Relaxed structures from a DFT study of atomic O adsorbed on hydroxylated monoclinic ZrO2(-111), with 4.5 bridging OH per nm²

They can include metastable forms and reference structures, such as a clean host or a free molecule. Learned potentials proposed many of the starting structures, and made any amorphous part.

A slab (H12O79Zr36), relaxed in r2SCAN+rVV10 with the first 45 atoms held:
127
Lattice="11.9703 0 0 -4.9808 11.1149 0 0 0 27" pbc="T T F"
H 0.136 2.003 5.001
H 6.455 5.707 5.001
H 0.808 9.414 5
H 7.439 2.711 5.131
H 1.79 6.416 5.131
H -3.862 10.115 5.135
O -0.314 2.757 5.399
O 6.005 6.461 5.4
O 0.357 10.167 5.4
O 7.946 3.331 5.665
O 2.297 7.037 5.664
O -3.355 10.739 5.665
O 10.665 0.424 6.316
O 5.014 4.129 6.315
O -0.636 7.834 6.316
O 4.149 0.677 6.63
O 8.146 0.699 6.563
Zr 9.684 2.355 6.648
O -1.501 4.382 6.631
O 2.496 4.404 6.561
Zr 4.033 6.059 6.648
O -3.155 8.109 6.562
O 4.819 8.087 6.63
Zr -1.617 9.764 6.647
Zr 3.741 2.632 7.046
Zr -1.91 6.337 7.046
Zr 4.411 10.042 7.046
Zr 6.226 0.108 7.101
Zr 0.575 3.813 7.1
Zr 6.894 7.518 7.101
O 1.75 2.014 7.175
O 8.07 5.719 7.178
O 2.42 9.424 7.178
Zr 0.501 0.4 7.405
Zr 6.821 4.106 7.405
Zr 1.17 7.811 7.405
O 5.89 2.14 7.743
O 0.24 5.845 7.743
O 6.559 9.55 7.743
O -0.659 2.231 8.026
O 5.661 5.936 8.027
O 0.011 9.641 8.027
O 8.57 3.07 8.241
O 2.919 6.775 8.241
O -2.731 10.48 8.24
O 3.799 3.001 8.988
O -1.856 6.724 8.987
O 4.464 10.423 8.99
O 6.692 0.195 9.321
O 1.031 3.897 9.313
O 7.349 7.601 9.322
O 0.24 0.317 9.542
O 6.566 4.018 9.548
O 0.914 7.726 9.546
Zr 5.567 2.024 9.844
Zr -0.096 5.735 9.842
Zr 6.232 9.448 9.854
O 4.254 0.462 10.021
O -1.409 4.17 10.007
O 4.918 7.874 10.037
Zr -0.284 2.337 10.17
Zr 6.035 6.042 10.169
Zr 0.395 9.75 10.176
Zr 8.619 3.558 10.263
Zr 2.967 7.256 10.256
Zr -2.68 10.961 10.261
O 9.738 1.733 10.419
O 4.078 5.427 10.398
O -1.544 9.133 10.424
Zr 8.435 0.155 10.598
Zr 2.771 3.861 10.573
Zr -2.876 7.577 10.587
O 1.782 1.871 10.878
O 8.095 5.589 10.897
O 2.459 9.278 10.894
O 7.303 1.992 11.13
O 1.637 5.693 11.106
O -3.977 9.407 11.086
O 4.554 2.892 11.439
O -1.119 6.579 11.441
O 5.204 10.316 11.44
O -0.223 2.855 12.19
O 6.039 6.433 12.204
O 0.467 10.242 12.202
O 8.982 3.666 12.402
O 3.321 7.329 12.393
O -2.275 11.07 12.404
O 8.108 0.036 12.72
O 2.439 3.754 12.668
O -3.192 7.472 12.704
Zr 1.525 1.784 13.012
Zr 7.833 5.495 13.03
Zr 2.206 9.177 13.028
O 0.279 0.184 13.147
O 0.92 7.582 13.231
Zr 7.779 2.087 13.336
O 6.599 3.882 13.34
Zr 2.058 5.767 13.312
Zr 4.607 3.25 13.375
Zr -1.071 6.974 13.377
O 6.457 8.749 13.377
Zr -3.472 9.533 13.36
Zr 5.275 10.68 13.402
O 9.852 1.521 13.769
Zr -1.353 3.551 13.785
O 4.14 5.189 13.845
Zr 4.878 7.142 13.798
O -1.442 8.937 13.797
Zr -0.644 10.976 13.796
O 5.848 1.484 13.865
O 0.167 5.193 13.87
O 3.334 1.785 14.108
O -2.341 5.47 14.124
O 4.03 9.131 14.115
O 6.781 9.298 14.714
O 0.39 2.552 14.752
O 6.697 6.349 14.755
O 1.087 9.959 14.769
O 8.691 3.118 15.045
O 2.925 6.829 15.025
O -2.541 10.61 15.039
H 0.9 3.138 15.321
H 7.157 7.012 15.284
H 1.606 10.553 15.321
H 8.244 3.873 15.444
H 2.473 7.584 15.417
H 1.999 0.238 15.465

A slab (H12O79Zr36), relaxed in r2SCAN+rVV10 with the first 45 atoms held:
127
Lattice="11.9703 0 0 -4.9808 11.1149 0 0 0 27" pbc="T T F"
H 0.136 2.003 5.001
H 6.455 5.707 5.001
H 0.808 9.414 5
H 7.439 2.711 5.131
H 1.79 6.416 5.131
H -3.862 10.115 5.135
O -0.314 2.757 5.399
O 6.005 6.461 5.4
O 0.357 10.167 5.4
O 7.946 3.331 5.665
O 2.297 7.037 5.664
O -3.355 10.739 5.665
O 10.665 0.424 6.316
O 5.014 4.129 6.315
O -0.636 7.834 6.316
O 4.149 0.677 6.63
O 8.146 0.699 6.563
Zr 9.684 2.355 6.648
O -1.501 4.382 6.631
O 2.496 4.404 6.561
Zr 4.033 6.059 6.648
O -3.155 8.109 6.562
O 4.819 8.087 6.63
Zr -1.617 9.764 6.647
Zr 3.741 2.632 7.046
Zr -1.91 6.337 7.046
Zr 4.411 10.042 7.046
Zr 6.226 0.108 7.101
Zr 0.575 3.813 7.1
Zr 6.894 7.518 7.101
O 1.75 2.014 7.175
O 8.07 5.719 7.178
O 2.42 9.424 7.178
Zr 0.501 0.4 7.405
Zr 6.821 4.106 7.405
Zr 1.17 7.811 7.405
O 5.89 2.14 7.743
O 0.24 5.845 7.743
O 6.559 9.55 7.743
O -0.659 2.231 8.026
O 5.661 5.936 8.027
O 0.011 9.641 8.027
O 8.57 3.07 8.241
O 2.919 6.775 8.241
O -2.731 10.48 8.24
O 3.794 3.013 8.99
O -1.851 6.706 8.989
O 4.464 10.428 8.987
O 6.679 0.191 9.322
O 1.042 3.9 9.321
O 7.35 7.603 9.314
O 0.244 0.316 9.546
O 6.56 4.022 9.543
O 0.915 7.723 9.549
Zr -0.083 5.729 9.844
Zr 6.223 9.441 9.842
Zr 5.563 2.038 9.854
O 4.249 0.464 10.038
O -1.396 4.167 10.022
O 4.911 7.874 10.008
Zr -0.275 2.34 10.176
Zr 6.036 6.042 10.171
Zr 0.385 9.747 10.169
Zr 8.62 3.551 10.262
Zr 2.969 7.263 10.263
Zr -2.683 10.961 10.255
O 9.757 1.724 10.424
O 4.088 5.438 10.419
O -1.572 9.132 10.397
Zr 8.425 0.167 10.588
Zr 2.784 3.86 10.598
Zr -2.879 7.567 10.573
O 1.789 1.868 10.894
O 8.101 5.575 10.878
O 2.445 9.293 10.897
O 7.324 1.998 11.086
O 1.652 5.697 11.13
O -4.013 9.399 11.106
O 4.536 2.906 11.44
O -1.097 6.598 11.439
O 5.202 10.284 11.441
O -0.203 2.831 12.202
O 6.096 6.56 12.191
O 0.389 10.138 12.204
O 9.024 3.66 12.406
O 3.332 7.372 12.403
O -2.329 11.034 12.393
O 8.109 0.062 12.704
O 2.458 3.741 12.72
O -3.212 7.459 12.668
Zr 1.537 1.766 13.028
Zr 7.845 5.49 13.013
Zr 2.183 9.2 13.03
O 6.599 3.889 13.149
O 0.251 0.172 13.233
Zr 2.129 5.792 13.335
O 0.948 7.586 13.34
Zr -3.592 9.472 13.311
O 5.79 1.339 13.379
Zr 7.83 2.124 13.361
Zr 4.606 3.27 13.403
Zr -1.044 6.955 13.375
Zr 5.249 10.678 13.377
O 9.86 1.526 13.795
Zr -1.312 3.566 13.797
O 4.202 5.227 13.768
Zr 4.968 7.256 13.786
O -1.511 8.894 13.845
Zr -0.771 10.847 13.799
O 0.198 5.189 13.864
O 6.487 8.898 13.871
O 3.361 1.72 14.115
O -2.317 5.491 14.109
O 3.98 9.175 14.125
O 6.113 1.889 14.716
O 0.418 2.549 14.769
O 6.709 6.258 14.752
O 1.047 10.052 14.755
O 8.766 3.197 15.042
O 3.04 6.823 15.045
O -2.723 10.534 15.025
H 0.938 3.142 15.322
H 7.219 6.843 15.322
H 1.51 10.713 15.285
H 1.807 0.175 15.418
H 2.59 7.576 15.444
H 8.331 3.942 15.47
